Relaxed structures from a DFT study of gaseous SnMe(OMe)3; name: trimethoxo(methyl)tin

They can include metastable forms and fragments. An ion may have rearranged or come apart. Learned potentials proposed many of the starting structures.

The neutral form of SnMe(OMe)3 (4 C, 12 H, 3 O and 1 Sn atoms, singlet), relaxed in ωB97X-D3(BJ):
20
pbc="F F F"
Sn -0.586 -0.087 0.782
C -1.839 -0.28 2.45
H -1.406 0.272 3.296
H -2.829 0.131 2.211
H -1.934 -1.342 2.713
C -0.96 -0.711 -2.057
O -1.577 -0.179 -0.9
H -0.476 -1.686 -1.864
H -0.197 -0.024 -2.471
H -1.734 -0.861 -2.828
C 0.726 2.22 -0.458
O 0.372 1.617 0.772
H 1.558 1.684 -0.955
H 1.061 3.252 -0.258
H -0.123 2.266 -1.163
C 2.028 -1.237 0.124
O 0.768 -1.494 0.716
H 2.487 -0.306 0.504
H 2.704 -2.075 0.364
H 1.958 -1.162 -0.978

The cation of SnMe(OMe)3 (4 C, 12 H, 3 O and 1 Sn atoms, charge +1, doublet), relaxed in ωB97X-D3(BJ):
20
pbc="F F F"
Sn -0.024 0.73 -0.026
C -0.82 2.486 -0.825
H -0.919 3.23 -0.023
H -1.805 2.264 -1.257
H -0.134 2.857 -1.597
C -2.186 -0.275 1.721
O -0.823 -0.409 1.287
H -2.321 -0.948 2.579
H -2.889 -0.571 0.926
H -2.413 0.754 2.046
C 2.484 -0.379 1.052
O 1.856 0.408 0.023
H 3.448 -0.725 0.654
H 1.872 -1.248 1.34
H 2.671 0.237 1.945
C 0.467 -1.689 -2.006
O -0.422 -0.699 -1.674
H 0.305 -2.016 -3.049
H 0.143 -2.562 -1.376
H 1.51 -1.446 -1.742

The anion of SnMe(OMe)3 (4 C, 12 H, 3 O and 1 Sn atoms, charge -1, doublet), relaxed in ωB97X-D3(BJ):
20
pbc="F F F"
Sn 0.395 0.291 0.663
C -1.1 0.009 2.191
H -0.93 0.71 3.022
H -2.091 0.22 1.757
H -1.07 -1.027 2.559
C -1.456 -0.929 -1.303
O -0.601 0.155 -1.104
H -2.422 -0.812 -0.762
H -1.02 -1.893 -0.973
H -1.703 -1.023 -2.382
C 0.644 3.085 -0.45
O 0.222 2.381 0.676
H 1.73 2.955 -0.664
H 0.48 4.175 -0.302
H 0.098 2.788 -1.37
C 1.78 -2.219 -0.333
O 0.915 -1.763 0.655
H 2.758 -1.686 -0.34
H 2.007 -3.297 -0.181
H 1.362 -2.119 -1.36
